Relaxed structures: C2/c Pd5B2(100) on P42/mnm SnO2(101)

1 cell of Pd5B2(100) on 1 of SnO2(101), with [010] along [010]; the film is strained by +4.7% and −4.2% in the plane and +0.6% along its normal. The learned potential PET-MAD placed the film on the substrate, for up to three pairs of terminations. DFT then relaxed up to 6 Å on each side of the interface, with the rest of the substrate held and the rest of the film rigid, and the same atoms of each slab alone.

The interface (8 B, 28 O, 20 Pd and 14 Sn atoms), relaxed in r2SCAN+rVV10:
70
Lattice="4.7519 0 0 0 5.7317 0 0 0 44.8" pbc="T T F"
O 0.876 0.989 7.13
O 1.494 3.851 7.129
Sn 2.195 2.227 8.002
Sn 0.182 5.092 8.003
O 3.286 0.513 8.701
O 3.84 3.379 8.703
O 1.455 2.027 9.884
O 0.92 4.892 9.885
Sn 2.407 0.357 10.61
Sn 4.72 3.222 10.61
O 3.825 1.568 11.431
O 3.3 4.433 11.429
O 1.452 0.232 12.458
O 0.923 3.098 12.458
Sn 0 1.436 13.27
Sn 2.376 4.302 13.27
O 3.3 2.64 14.082
O 3.828 5.506 14.082
O 0.923 1.306 15.115
O 1.452 4.172 15.115
Sn 2.376 2.51 15.927
Sn 0 5.376 15.927
O 3.3 0.848 16.739
O 3.828 3.714 16.739
O 1.452 2.38 17.772
O 0.923 5.246 17.772
Sn 2.376 0.718 18.584
Sn 0 3.584 18.584
O 3.828 1.922 19.396
O 3.3 4.788 19.396
O 1.47 0.595 20.439
O 0.908 3.46 20.438
Sn 4.724 1.782 21.229
Sn 2.405 4.648 21.229
O 3.86 0.106 22.096
O 3.268 2.971 22.096
O 0.875 1.714 23.06
O 1.504 4.581 23.06
Sn 0.105 0.019 23.923
Sn 2.273 2.885 23.924
O 3.167 1.059 24.693
O 3.965 3.926 24.693
B 2.829 1.009 26.037
B 4.305 3.874 26.036
Pd 0.869 0.15 26.404
Pd 1.513 3.017 26.404
Pd 3.877 2.213 27.455
Pd 3.259 5.078 27.455
Pd 1.558 1.419 28.709
Pd 0.828 4.285 28.709
Pd 3.983 0.585 30.05
B 0.298 2.575 29.975
Pd 3.156 3.451 30.049
B 2.089 5.44 29.975
Pd 1.547 1.427 31.378
Pd 0.841 4.291 31.376
Pd 3.998 2.221 32.617
Pd 3.144 5.088 32.615
B 0.274 0.283 32.85
B 2.115 3.15 32.85
Pd 1.511 1.514 34.078
Pd 0.877 4.379 34.077
Pd 3.867 0.571 35.029
Pd 3.274 3.438 35.031
B 2.728 1.881 36.4
B 4.407 4.746 36.405
Pd 0.824 2.718 36.522
Pd 1.558 5.584 36.519
Pd 3.899 0.763 37.696
Pd 3.23 3.627 37.697

The strained slab of C2/c Pd5B2(100) alone (8 B and 20 Pd atoms), relaxed in r2SCAN+rVV10:
28
Lattice="4.7519 0 0 0 5.7317 0 0 0 25.6" pbc="T T F"
Pd 0.686 0.176 7.106
Pd 1.72 3.042 7.106
B 2.461 1.104 7.519
B 4.697 3.97 7.519
Pd 4.012 2.189 8.356
Pd 3.145 5.054 8.355
Pd 1.622 1.339 9.531
Pd 0.783 4.205 9.531
B 0.268 2.547 10.797
B 2.135 5.414 10.801
Pd 4.025 0.564 10.925
Pd 3.13 3.43 10.927
Pd 1.553 1.432 12.208
Pd 0.847 4.296 12.206
Pd 4.004 2.226 13.447
Pd 3.15 5.093 13.445
B 0.281 0.289 13.68
B 2.122 3.155 13.68
Pd 1.518 1.519 14.908
Pd 0.883 4.384 14.907
Pd 3.873 0.576 15.859
Pd 3.28 3.443 15.861
B 2.734 1.886 17.23
B 4.413 4.752 17.235
Pd 1.564 5.589 17.349
Pd 0.83 2.723 17.352
Pd 3.905 0.768 18.526
Pd 3.236 3.632 18.526

The interface (8 B, 28 O, 20 Pd and 14 Sn atoms), relaxed in r2SCAN+rVV10:
70
Lattice="4.7519 0 0 0 5.7317 0 0 0 44.8" pbc="T T F"
O 0.876 0.989 7.284
O 1.494 3.851 7.283
Sn 2.195 2.227 8.156
Sn 0.182 5.092 8.157
O 3.286 0.513 8.855
O 3.84 3.379 8.857
O 1.455 2.027 10.038
O 0.92 4.892 10.039
Sn 2.407 0.357 10.764
Sn 4.72 3.222 10.764
O 3.825 1.568 11.585
O 3.3 4.433 11.583
O 1.452 0.232 12.612
O 0.923 3.098 12.612
Sn 0 1.436 13.424
Sn 2.376 4.302 13.424
O 3.3 2.64 14.236
O 3.828 5.506 14.236
O 0.923 1.306 15.269
O 1.452 4.172 15.269
Sn 2.376 2.51 16.081
Sn 0 5.376 16.081
O 3.3 0.848 16.893
O 3.828 3.714 16.893
O 1.452 2.38 17.926
O 0.923 5.246 17.926
Sn 2.376 0.718 18.738
Sn 0 3.584 18.738
O 3.828 1.922 19.55
O 3.3 4.788 19.55
O 1.464 0.594 20.587
O 0.913 3.459 20.587
Sn 0.002 1.786 21.387
Sn 2.375 4.652 21.386
O 3.849 0.106 22.186
O 3.279 2.972 22.186
O 0.872 1.688 23.261
O 1.506 4.554 23.261
Sn 2.424 2.825 24.042
Sn 4.706 5.691 24.042
O 3.164 1.098 24.863
O 3.965 3.964 24.864
Pd 1.377 0.451 26.287
Pd 1.004 3.317 26.288
Pd 3.688 1.694 27.074
Pd 3.445 4.561 27.074
B 0.11 0.133 27.837
B 2.272 2.999 27.837
Pd 1.255 1.545 28.925
Pd 1.129 4.411 28.926
Pd 3.655 0.135 29.652
Pd 3.481 3.001 29.651
B 2.6 1.584 30.903
B 4.536 4.449 30.902
Pd 0.841 2.64 31.386
Pd 1.543 5.506 31.387
Pd 3.921 0.603 32.429
Pd 3.215 3.467 32.427
Pd 1.64 1.459 33.713
Pd 0.743 4.326 33.712
B 4.493 2.355 33.829
B 2.64 5.219 33.822
Pd 3.986 0.713 35.093
Pd 3.146 3.579 35.093
Pd 0.74 2.738 36.3
Pd 1.64 5.606 36.299
B 0.055 0.942 37.092
B 2.321 3.812 37.093
Pd 3.045 1.898 37.565
Pd 4.087 4.762 37.565

The strained slab of C2/c Pd5B2(100) alone (8 B and 20 Pd atoms), relaxed in r2SCAN+rVV10:
28
Lattice="4.7519 0 0 0 5.7317 0 0 0 25.6" pbc="T T F"
Pd 1.272 0.165 7.182
Pd 1.117 3.03 7.182
Pd 3.588 1.584 7.801
Pd 3.553 4.45 7.8
B 0.027 0.143 8.714
B 2.362 3.009 8.713
Pd 1.277 1.517 9.727
Pd 1.113 4.383 9.728
Pd 3.664 0.143 10.515
Pd 3.478 3.009 10.514
B 2.593 1.589 11.748
B 4.55 4.454 11.748
Pd 0.844 2.63 12.207
Pd 1.545 5.497 12.207
Pd 3.923 0.603 13.269
Pd 3.217 3.467 13.267
Pd 1.643 1.459 14.552
Pd 0.745 4.326 14.552
B 4.496 2.355 14.669
B 2.643 5.219 14.662
Pd 3.988 0.713 15.932
Pd 3.148 3.579 15.933
Pd 0.743 2.738 17.139
Pd 1.643 5.606 17.139
B 0.058 0.942 17.932
B 2.324 3.812 17.932
Pd 3.048 1.898 18.405
Pd 4.089 4.762 18.404

The interface (8 B, 28 O, 20 Pd and 14 Sn atoms), relaxed in r2SCAN+rVV10:
70
Lattice="4.7519 0 0 0 5.7317 0 0 0 44.8" pbc="T T F"
O 0.876 0.989 7.106
O 1.494 3.851 7.105
Sn 2.195 2.227 7.978
Sn 0.182 5.092 7.979
O 3.286 0.513 8.677
O 3.84 3.379 8.679
O 1.455 2.027 9.86
O 0.92 4.892 9.861
Sn 2.407 0.357 10.586
Sn 4.72 3.222 10.586
O 3.825 1.568 11.407
O 3.3 4.433 11.405
O 1.452 0.232 12.434
O 0.923 3.098 12.434
Sn 0 1.436 13.246
Sn 2.376 4.302 13.246
O 3.3 2.64 14.058
O 3.828 5.506 14.058
O 0.923 1.306 15.091
O 1.452 4.172 15.091
Sn 2.376 2.51 15.903
Sn 0 5.376 15.903
O 3.3 0.848 16.715
O 3.828 3.714 16.715
O 1.452 2.38 17.748
O 0.923 5.246 17.748
Sn 2.376 0.718 18.56
Sn 0 3.584 18.56
O 3.828 1.922 19.372
O 3.3 4.788 19.372
O 1.468 0.601 20.411
O 0.907 3.468 20.412
Sn 0.001 1.793 21.209
Sn 2.375 4.659 21.209
O 3.871 0.098 21.993
O 3.258 2.965 21.994
O 0.858 1.71 23.093
O 1.518 4.575 23.093
Sn 2.428 2.838 23.863
Sn 4.7 5.704 23.863
O 3.169 1.105 24.638
O 3.96 3.971 24.638
Pd 1.617 0.494 26.052
Pd 0.759 3.359 26.052
B 0.304 1.608 27.325
B 2.072 4.474 27.325
Pd 3.139 2.504 27.417
Pd 3.989 5.37 27.417
Pd 1.521 0.387 28.725
Pd 0.855 3.253 28.726
Pd 3.974 1.308 29.916
Pd 3.154 4.174 29.915
B 2.143 2.224 30.238
B 0.232 5.089 30.237
Pd 1.519 0.577 31.415
Pd 0.858 3.445 31.415
Pd 3.233 2.5 32.392
Pd 3.894 5.365 32.393
B 2.621 0.873 33.57
B 4.5 3.74 33.575
Pd 0.792 1.823 33.907
Pd 1.581 4.688 33.904
Pd 3.24 2.72 35.075
Pd 3.883 5.587 35.074
Pd 1.577 0.682 36.438
Pd 0.795 3.548 36.435
B 4.43 1.537 36.507
B 2.693 4.404 36.508
Pd 3.196 2.698 37.733
Pd 3.926 5.562 37.731

The strained slab of C2/c Pd5B2(100) alone (8 B and 20 Pd atoms), relaxed in r2SCAN+rVV10:
28
Lattice="4.7519 0 0 0 5.7317 0 0 0 25.6" pbc="T T F"
Pd 1.55 0.458 6.966
Pd 0.82 3.324 6.966
B 0.303 1.616 8.182
B 2.066 4.482 8.182
Pd 3.173 2.479 8.291
Pd 3.949 5.345 8.29
Pd 1.494 0.432 9.62
Pd 0.876 3.298 9.62
Pd 3.963 1.357 10.824
Pd 3.161 4.222 10.822
B 2.128 2.273 11.122
B 0.242 5.14 11.125
Pd 1.518 0.633 12.311
Pd 0.858 3.501 12.312
Pd 3.233 2.556 13.288
Pd 3.894 5.421 13.289
B 2.621 0.928 14.466
B 4.499 3.795 14.471
Pd 0.792 1.879 14.803
Pd 1.58 4.744 14.8
Pd 3.239 2.776 15.971
Pd 3.882 5.642 15.97
Pd 1.577 0.738 17.334
Pd 0.795 3.604 17.332
B 4.429 1.593 17.403
B 2.692 4.46 17.404
Pd 3.195 2.754 18.629
Pd 3.926 5.618 18.627
